Relaxed crystal structures

Li2Co3B2 (Pbam), relaxed in r2SCAN:
{"group": "Pbam", "cell": {"a": 5.571, "b": 8.61, "c": 2.614}, "sites": [["Li", "4g", 0.1647, 0.4339, 0], ["Co", "2b", 0, 0, 0.5], ["Co", "4h", 0.1725, 0.7211, 0.5], ["B", "4g", 0.0581, 0.1735, 0]]}

Cr5SiB2 (I4/mcm), no spin, relaxed in r2SCAN:
{"group": "I4/mcm", "cell": {"a": 5.554, "c": 10.311}, "sites": [["Cr", "4c", 0, 0, 0], ["Cr", "16l", 0.1676, 0.6676, 0.1366], ["Si", "4a", 0, 0, 0.25], ["B", "8h", 0.3811, 0.8811, 0]]}

SmCoB (P4/nmm), relaxed in r2SCAN:
{"group": "P4/nmm", "origin": 2, "cell": {"a": 3.545, "c": 7.928}, "sites": [["Sm", "2c", 0.25, 0.25, 0.2939], ["Co", "2a", 0.75, 0.25, 0], ["B", "2c", 0.25, 0.25, 0.8838]]}
